Relaxed point defects in PbLa2S4 (I-42d)

Each is one defect in a periodic cell, named by the atoms that it adds and removes. Nearby atoms may have rearranged, and its site needn't be the most stable one. Unless it was free, the lattice is the bulk crystal's, which may come from another functional.

K in place of one Pb atom (KLa16Pb7S32, charge -1), relaxed in r2SCAN:
56
Lattice="0 8.8313 -8.7849 8.8313 0 -8.7849 -8.8313 0 -8.7849" pbc="T T T"
S -0.661 7.268 -23.629
La -1.207 6.622 -20.88
S 1.552 8.185 -20.299
S -3.762 5.944 -19.261
La 2.198 5.601 -18.666
S 0.68 2.977 -18.099
S -0.668 6.001 -18.09
S 2.849 8.155 -17.054
S -5.869 8.142 -17.034
La 3.216 2.185 -16.49
La -3.229 6.661 -16.483
La 5.622 6.651 -16.491
S -2.856 3.8 -15.894
S -5.968 5.036 -15.893
S 2.888 5.057 -15.881
Pb 0.005 4.404 -15.41
S 0.667 1.567 -14.845
S -0.664 7.293 -14.846
La -2.181 1.216 -14.304
La -6.643 7.624 -14.305
La 2.187 7.619 -14.276
S 3.784 1.545 -13.703
S -5.044 1.556 -13.693
S -3.784 7.277 -13.694
S 5.053 7.287 -13.702
Pb -4.413 4.419 -13.172
Pb 4.417 4.419 -13.193
S -1.546 3.77 -12.661
S 7.295 3.769 -12.65
S -7.278 5.064 -12.663
S 1.541 5.067 -12.65
La -7.633 2.215 -12.067
La 1.21 2.216 -12.098
La -1.202 6.619 -12.07
S -1.542 0.652 -11.515
S 1.574 8.186 -11.522
Pb -4.427 0.001 -10.987
Pb 4.426 0.004 -10.983
S -5.05 2.867 -10.469
S 3.766 2.883 -10.477
S -3.78 5.962 -10.466
La -2.196 3.237 -9.88
La 6.618 3.207 -9.88
La 2.218 5.624 -9.88
S 0.673 2.835 -9.304
S -0.675 5.861 -9.319
Pb -0.001 0.001 -8.797
S -2.841 0.68 -8.27
S 5.876 0.694 -8.248
La 3.237 2.175 -7.698
S -2.883 3.779 -7.094
Pb -0.002 4.432 -6.62
S 0.672 1.542 -6.061
La -2.181 1.214 -5.493
S -1.567 0.649 -2.738
K 0.002 0.002 -0.007

K in place of one Pb atom (KLa16Pb7S32, charge +1), loosely relaxed in r2SCAN:
56
Lattice="0 8.8313 -8.7849 8.8313 0 -8.7849 -8.8313 0 -8.7849" pbc="T T T"
S -0.678 7.262 -23.605
La -1.271 6.526 -20.909
S 1.612 8.291 -20.266
Pb 4.299 8.814 -19.729
S -3.777 5.931 -19.232
La -2.198 3.307 -18.554
La 2.201 5.592 -18.64
S 0.701 2.98 -18.102
S -0.681 5.995 -18.1
K 0.002 0.004 -17.46
S -5.91 8.107 -17.08
S 2.891 8.155 -17.098
La 3.195 2.182 -16.497
La -3.243 6.661 -16.47
La 5.64 6.659 -16.494
S 2.887 5.069 -15.863
S -2.871 3.818 -15.817
S -5.957 5.016 -15.82
Pb 0.031 4.394 -15.469
S -0.693 7.288 -14.88
S 0.684 1.573 -14.818
La 2.156 7.671 -14.353
La -2.174 1.158 -14.313
La -6.653 7.677 -14.309
S -5.044 1.517 -13.676
S 3.819 1.556 -13.712
S -3.782 7.313 -13.68
S 5.016 7.277 -13.709
Pb -4.413 4.419 -13.223
Pb 4.418 4.419 -13.197
S -1.509 3.652 -12.654
S -7.32 5.182 -12.658
S 7.236 3.589 -12.57
S 1.6 5.246 -12.572
La -7.533 2.418 -12.152
La -1.293 6.419 -12.152
La 1.275 2.311 -12.12
S 0.905 8.294 -11.612
S -1.611 0.545 -11.483
Pb -4.298 0.025 -10.943
S -5.022 2.864 -10.472
S -3.801 5.967 -10.47
S 3.783 2.899 -10.445
La -2.193 3.243 -9.841
La 2.205 5.532 -9.772
S 0.689 2.84 -9.309
S -0.696 5.857 -9.316
Pb 0.002 0.002 -8.852
S -2.886 0.678 -8.308
S 5.915 0.73 -8.301
La 3.25 2.17 -7.679
S -2.885 3.769 -7.072
Pb -0.03 4.441 -6.679
S 0.698 1.545 -6.094
La -2.151 1.162 -5.564
S -0.897 0.542 -2.827

K in place of one Pb atom (KLa16Pb7S32, atomic moments summing to 0.6 μB), relaxed in r2SCAN:
56
Lattice="0 8.8313 -8.7849 8.8313 0 -8.7849 -8.8313 0 -8.7849" pbc="T T T"
S -0.673 7.266 -23.609
La -1.251 6.57 -20.892
S 1.611 8.247 -20.271
Pb 4.369 8.813 -19.778
S -3.772 5.945 -19.249
La 2.198 5.61 -18.657
S 0.695 2.986 -18.087
S -0.675 5.998 -18.098
K 0.003 0.003 -17.511
S -5.885 8.126 -17.057
S 2.868 8.154 -17.066
La 3.213 2.178 -16.487
La -3.231 6.662 -16.482
La 5.623 6.655 -16.489
S -2.863 3.803 -15.862
S -5.961 5.033 -15.862
S 2.891 5.062 -15.874
Pb 0.023 4.395 -15.467
S -0.675 7.288 -14.866
S 0.677 1.569 -14.82
La -2.177 1.187 -14.301
La -6.651 7.652 -14.304
La 2.165 7.656 -14.301
S -5.051 1.539 -13.684
S 3.808 1.552 -13.702
S -3.776 7.298 -13.68
S 5.028 7.284 -13.703
Pb -4.412 4.417 -13.198
Pb 4.418 4.418 -13.218
S -1.529 3.703 -12.652
S -7.296 5.132 -12.657
S 7.267 3.697 -12.621
S 1.57 5.136 -12.618
La -7.614 2.323 -12.11
La 1.257 2.263 -12.102
La -1.213 6.512 -12.108
S -1.606 0.589 -11.485
S 1.269 8.238 -11.543
Pb -4.364 0.023 -10.992
S -5.031 2.856 -10.469
S 3.777 2.891 -10.467
S -3.797 5.981 -10.468
La -2.196 3.23 -9.868
La 6.625 3.231 -9.834
La 2.211 5.602 -9.833
S 0.678 2.835 -9.311
S -0.689 5.851 -9.305
Pb 0.003 0.001 -8.804
S -2.863 0.682 -8.285
S 5.892 0.708 -8.27
La 3.236 2.176 -7.702
S -2.887 3.772 -7.086
Pb -0.019 4.442 -6.684
S 0.681 1.545 -6.081
La -2.162 1.174 -5.518
S -1.262 0.596 -2.761

K in place of one Pb atom (KLa16Pb7S32, charge +1), relaxed in HSE06:
56
Lattice="0 8.8313 -8.7849 8.8313 0 -8.7849 -8.8313 0 -8.7849" pbc="T T T"
S -0.682 7.267 -23.586
La -1.284 6.524 -20.892
S 1.607 8.289 -20.266
Pb 4.276 8.811 -19.737
S -3.777 5.928 -19.225
La 2.203 5.6 -18.636
La -2.204 3.31 -18.542
S 0.708 3.003 -18.098
S -0.683 5.999 -18.091
K 0.002 0.002 -17.479
S -5.886 8.101 -17.063
S 2.888 8.148 -17.096
La 3.195 2.181 -16.493
La -3.236 6.667 -16.465
La 5.641 6.656 -16.492
S 2.888 5.066 -15.869
S -2.874 3.821 -15.813
S -5.955 5.014 -15.814
Pb 0.037 4.397 -15.478
S -0.689 7.298 -14.873
S 0.688 1.568 -14.801
La 2.164 7.668 -14.369
La -2.18 1.167 -14.302
La -6.646 7.67 -14.298
S -5.049 1.517 -13.675
S 3.817 1.551 -13.711
S -3.776 7.315 -13.676
S 5.021 7.281 -13.708
Pb -4.413 4.419 -13.23
Pb 4.418 4.418 -13.209
S -1.499 3.654 -12.652
S -7.328 5.182 -12.652
S 7.235 3.592 -12.569
S 1.601 5.243 -12.57
La -7.54 2.418 -12.151
La -1.286 6.418 -12.15
La 1.289 2.311 -12.107
S 0.902 8.31 -11.664
S -1.603 0.546 -11.484
Pb -4.274 0.028 -10.951
S -5.028 2.868 -10.47
S -3.798 5.964 -10.469
S 3.782 2.902 -10.44
La -2.199 3.235 -9.851
La 2.208 5.527 -9.758
S 0.688 2.838 -9.304
S -0.703 5.831 -9.314
Pb 0.002 0.003 -8.86
S -2.881 0.687 -8.31
S 5.891 0.735 -8.282
La 3.241 2.167 -7.678
S -2.885 3.77 -7.083
Pb -0.034 4.439 -6.688
S 0.696 1.535 -6.086
La -2.157 1.166 -5.584
S -0.895 0.527 -2.879

K in place of one Pb atom (KLa16Pb7S32, atomic moments summing to 0.6 μB), relaxed in HSE06:
56
Lattice="0 8.8313 -8.7849 8.8313 0 -8.7849 -8.8313 0 -8.7849" pbc="T T T"
S -0.671 7.271 -23.622
La -1.2 6.618 -20.874
S 1.58 8.168 -20.291
S -3.746 5.942 -19.259
La 2.216 5.583 -18.71
S 0.667 3 -18.106
S -0.655 6.002 -18.093
S -5.821 8.185 -17.043
S 3.18 8.26 -17.019
La 3.164 2.22 -16.482
La -3.206 6.638 -16.475
La 5.649 6.524 -16.443
S -2.859 3.731 -15.931
S -5.97 5.112 -15.889
S 2.875 5.125 -15.914
Pb -0.008 4.413 -15.42
S 0.647 1.562 -14.833
S -0.644 7.292 -14.829
La -6.645 7.645 -14.311
La 2.211 7.659 -14.256
La -2.207 1.18 -14.237
S 3.775 1.545 -13.714
S -5.054 1.567 -13.674
S -3.772 7.293 -13.696
S 5.068 7.291 -13.68
Pb 4.397 4.42 -13.153
Pb -4.403 4.426 -13.126
S -1.54 3.761 -12.666
S 7.302 3.779 -12.675
S -7.287 5.055 -12.675
S 1.537 5.077 -12.653
La -7.635 2.216 -12.064
La 1.214 2.218 -12.087
La -1.196 6.615 -12.066
S -1.492 0.651 -11.491
S 1.591 8.184 -11.524
Pb 4.418 0 -11.138
Pb -4.435 0 -10.967
S -5.064 2.873 -10.454
S 3.75 2.896 -10.473
S -3.758 5.951 -10.472
La -2.188 3.222 -9.888
La 6.593 3.262 -9.939
La 2.222 5.657 -9.892
S 0.663 2.823 -9.291
S -0.676 5.829 -9.308
Pb -0.037 0.028 -8.8
K 8.787 0.009 -8.785
S -2.746 0.622 -8.289
S 5.61 0.6 -8.197
La 3.195 2.306 -7.649
S -2.896 3.71 -7.093
Pb -0.004 4.433 -6.618
S 0.685 1.523 -6.063
La -2.168 1.202 -5.495
S -1.565 0.67 -2.736

K in place of one Pb atom (KLa16Pb7S32, charge -1), relaxed in HSE06:
56
Lattice="0 8.8313 -8.7849 8.8313 0 -8.7849 -8.8313 0 -8.7849" pbc="T T T"
S -0.666 7.266 -23.615
La -1.211 6.62 -20.872
S 1.546 8.184 -20.298
S -3.759 5.944 -19.256
La 2.199 5.608 -18.663
S 0.686 2.994 -18.102
S -0.669 6.002 -18.089
S 2.853 8.153 -17.055
S -5.851 8.137 -17.027
La 3.214 2.188 -16.487
La 5.622 6.646 -16.489
La -3.224 6.66 -16.482
S -2.859 3.795 -15.894
S -5.967 5.041 -15.894
S 2.889 5.058 -15.884
Pb 0.006 4.407 -15.415
S 0.671 1.568 -14.829
S -0.666 7.3 -14.844
La -2.184 1.216 -14.295
La -6.643 7.621 -14.295
La 2.187 7.616 -14.284
S 3.782 1.546 -13.706
S -5.045 1.553 -13.697
S -3.782 7.28 -13.697
S 5.055 7.288 -13.705
Pb -4.414 4.419 -13.18
Pb 4.417 4.419 -13.197
S -1.539 3.768 -12.655
S -7.286 5.067 -12.657
S 7.299 3.765 -12.648
S 1.538 5.071 -12.647
La -7.629 2.216 -12.071
La 1.215 2.216 -12.087
La -1.201 6.619 -12.072
S -1.538 0.653 -11.514
S 1.581 8.182 -11.54
Pb -4.425 0.001 -10.997
Pb 4.424 0.005 -10.994
S -5.052 2.872 -10.465
S 3.764 2.887 -10.472
S -3.774 5.958 -10.464
La -2.195 3.229 -9.877
La 6.614 3.206 -9.88
La 2.221 5.628 -9.879
S 0.674 2.835 -9.303
S -0.681 5.843 -9.32
Pb 0.001 0.002 -8.803
S -2.845 0.682 -8.27
S 5.857 0.699 -8.243
La 3.228 2.176 -7.696
S -2.884 3.777 -7.097
Pb -0.002 4.428 -6.627
S 0.672 1.534 -6.058
La -2.181 1.218 -5.498
S -1.573 0.654 -2.756
K 0.003 0.002 -0.014
